Relaxed structures: P63/mmc WSe2(0001) on P63mc GaN(11-20)

6 cells of WSe2(0001) on 2 of GaN(11-20), with [1-100] along [1-100]; the film is strained by +4.7% and −3.5% in the plane and +0.2% along its normal. The learned potential PET-MAD placed the film on the substrate, for up to three pairs of terminations. DFT then relaxed up to 6 Å on each side of the interface, with the rest of the substrate held and the rest of the film rigid, and the same atoms of each slab alone.

The interface (48 Ga, 48 N, 48 Se and 24 W atoms), relaxed in r2SCAN+rVV10:
168
Lattice="0 5.512 0 -10.3655 0 0 0 0 57.6" pbc="T T F"
N -7.115 0.934 7.045
N -1.933 0.934 7.045
N -9.708 4.575 7.046
N -4.525 4.575 7.046
Ga -5.309 0.725 7.274
Ga -0.126 0.725 7.274
Ga -7.901 4.783 7.272
Ga -2.718 4.783 7.272
N -9.723 1.835 8.632
N -4.54 1.835 8.632
Ga -7.774 1.857 8.594
Ga -2.591 1.857 8.594
N -7.133 3.675 8.632
Ga -5.184 3.653 8.593
N -1.95 3.675 8.632
Ga -0.002 3.653 8.593
N -7.143 0.927 10.222
Ga -5.188 0.911 10.25
N -1.96 0.927 10.222
Ga -0.005 0.911 10.25
N -9.734 4.583 10.222
Ga -7.779 4.6 10.249
N -4.551 4.583 10.222
Ga -2.597 4.6 10.249
N -9.727 1.837 11.816
Ga -7.774 1.837 11.816
N -4.544 1.837 11.816
Ga -2.592 1.837 11.816
N -7.135 3.675 11.816
Ga -5.183 3.675 11.816
N -1.953 3.675 11.816
Ga 0 3.675 11.816
N -7.135 0.919 13.408
Ga -5.183 0.919 13.408
N -1.953 0.919 13.408
Ga 0 0.919 13.408
N -9.727 4.593 13.408
Ga -7.774 4.593 13.408
N -4.544 4.593 13.408
Ga -2.592 4.593 13.408
N -9.727 1.837 14.999
Ga -7.774 1.837 14.999
N -4.544 1.837 14.999
Ga -2.592 1.837 14.999
N -7.135 3.675 14.999
Ga -5.183 3.675 14.999
N -1.953 3.675 14.999
Ga 0 3.675 14.999
N -7.135 0.919 16.59
Ga -5.183 0.919 16.59
N -1.953 0.919 16.59
Ga 0 0.919 16.59
N -9.727 4.593 16.59
Ga -7.774 4.593 16.59
N -4.544 4.593 16.59
Ga -2.592 4.593 16.59
N -9.727 1.837 18.181
Ga -7.774 1.837 18.181
N -4.544 1.837 18.181
Ga -2.592 1.837 18.181
N -7.135 3.675 18.181
Ga -5.183 3.675 18.181
N -1.953 3.675 18.181
Ga 0 3.675 18.181
N -7.133 0.916 19.766
Ga -5.181 0.918 19.771
N -1.952 0.915 19.769
Ga -0.001 0.919 19.77
N -9.725 4.597 19.767
Ga -7.773 4.594 19.769
N -4.544 4.593 19.77
Ga -2.593 4.592 19.769
Ga -7.777 1.843 21.337
Ga -2.593 1.841 21.345
Ga -5.188 3.664 21.346
Ga -0.002 3.67 21.339
N -9.729 1.831 21.355
N -4.545 1.827 21.359
N -7.14 3.681 21.355
N -1.953 3.678 21.352
N -7.126 0.913 22.947
Ga -10.362 0.907 22.984
Ga -5.179 0.898 22.987
N -1.942 0.906 22.956
N -9.716 4.602 22.954
Ga -7.765 4.608 22.986
N -4.537 4.591 22.954
Ga -2.595 4.6 22.976
Ga -7.873 2.018 24.321
Ga -0.126 3.507 24.322
Ga -2.71 1.983 24.351
Ga -5.27 3.503 24.361
N -9.692 1.848 24.512
N -4.529 1.809 24.532
N -7.091 3.685 24.518
N -1.947 3.67 24.511
Se -9.731 0.908 27.549
Se -6.323 0.908 27.474
Se -2.781 0.904 27.474
Se -8.051 3.669 27.533
Se -4.56 3.671 27.463
Se -1.043 3.666 27.539
W -4.555 0.035 29.109
W -6.289 2.78 29.135
W -2.817 2.781 29.128
W -8.011 0.02 29.192
W -1.087 0.022 29.188
W -9.729 2.769 29.219
Se -6.254 0.916 30.799
Se -2.848 0.918 30.791
Se -7.979 3.658 30.845
Se -4.551 3.678 30.769
Se -1.123 3.657 30.838
Se -9.734 0.892 30.867
Se -8.009 1.626 34.132
Se -4.553 1.626 34.132
Se -1.098 1.626 34.132
Se -9.736 4.382 34.132
Se -6.281 4.382 34.132
Se -2.826 4.382 34.132
W -9.736 2.512 35.792
W -6.281 2.512 35.792
W -2.826 2.512 35.792
W -8.009 5.268 35.792
W -4.553 5.268 35.792
W -1.098 5.268 35.792
Se -8.009 1.625 37.452
Se -4.554 1.625 37.452
Se -1.099 1.625 37.452
Se -9.736 4.381 37.452
Se -6.281 4.381 37.452
Se -2.826 4.381 37.452
Se -9.737 2.513 40.697
Se -6.282 2.513 40.697
Se -2.827 2.513 40.697
Se -8.009 5.269 40.697
Se -4.554 5.269 40.697
Se -1.099 5.269 40.697
W -8.009 1.627 42.357
W -4.554 1.627 42.357
W -1.099 1.627 42.357
W -9.737 4.383 42.357
W -6.282 4.383 42.357
W -2.827 4.383 42.357
Se -9.737 2.514 44.016
Se -6.282 2.514 44.016
Se -2.827 2.514 44.016
Se -8.01 5.27 44.016
Se -4.555 5.27 44.016
Se -1.099 5.27 44.016
Se -8 1.641 47.366
Se -4.545 1.641 47.366
Se -1.09 1.641 47.366
Se -9.728 4.397 47.366
Se -6.272 4.397 47.366
Se -2.817 4.397 47.366
W -9.728 2.526 49.019
W -6.273 2.526 49.019
W -2.817 2.526 49.019
W -8 5.282 49.019
W -4.545 5.282 49.019
W -1.09 5.282 49.019
Se -7.998 1.638 50.676
Se -4.543 1.638 50.676
Se -1.087 1.638 50.676
Se -9.725 4.394 50.676
Se -6.27 4.394 50.676
Se -2.815 4.394 50.676

The strained slab of P63/mmc WSe2(0001) alone (48 Se and 24 W atoms), relaxed in r2SCAN+rVV10:
72
Lattice="0 5.512 0 -10.3655 0 0 0 0 38.4" pbc="T T F"
Se -9.749 0.905 7.63
Se -6.294 0.905 7.63
Se -2.839 0.905 7.63
Se -8.022 3.662 7.63
Se -4.567 3.662 7.63
Se -1.111 3.662 7.63
W -8.022 0.02 9.286
W -4.567 0.02 9.286
W -1.111 0.02 9.286
W -9.749 2.776 9.286
W -6.294 2.776 9.286
W -2.839 2.776 9.286
Se -9.749 0.906 10.941
Se -6.294 0.906 10.941
Se -2.839 0.906 10.941
Se -8.022 3.661 10.941
Se -4.566 3.661 10.941
Se -1.111 3.661 10.941
Se -8.02 1.745 14.189
Se -4.564 1.745 14.189
Se -1.109 1.745 14.189
Se -9.747 4.501 14.189
Se -6.292 4.501 14.189
Se -2.837 4.501 14.189
W -9.747 2.632 15.849
W -6.292 2.632 15.849
W -2.837 2.632 15.849
W -8.02 5.388 15.849
W -4.564 5.388 15.849
W -1.109 5.388 15.849
Se -8.02 1.744 17.509
Se -4.565 1.744 17.509
Se -1.109 1.744 17.509
Se -9.747 4.5 17.509
Se -6.292 4.5 17.509
Se -2.837 4.5 17.509
Se -9.748 2.632 20.754
Se -6.293 2.632 20.754
Se -2.837 2.632 20.754
Se -8.02 5.388 20.754
Se -4.565 5.388 20.754
Se -1.11 5.388 20.754
W -8.02 1.746 22.414
W -4.565 1.746 22.414
W -1.11 1.746 22.414
W -9.748 4.502 22.414
W -6.293 4.502 22.414
W -2.838 4.502 22.414
Se -9.748 2.634 24.073
Se -6.293 2.634 24.073
Se -2.838 2.634 24.073
Se -8.021 5.389 24.073
Se -4.566 5.389 24.073
Se -1.11 5.389 24.073
Se -8.011 1.761 27.423
Se -4.556 1.761 27.423
Se -1.101 1.761 27.423
Se -9.739 4.517 27.423
Se -6.283 4.517 27.423
Se -2.828 4.517 27.423
W -9.739 2.646 29.076
W -6.284 2.646 29.076
W -2.828 2.646 29.076
W -8.011 5.402 29.076
W -4.556 5.402 29.076
W -1.101 5.402 29.076
Se -8.009 1.758 30.733
Se -4.553 1.758 30.733
Se -1.098 1.758 30.733
Se -9.736 4.514 30.733
Se -6.281 4.514 30.733
Se -2.826 4.514 30.733
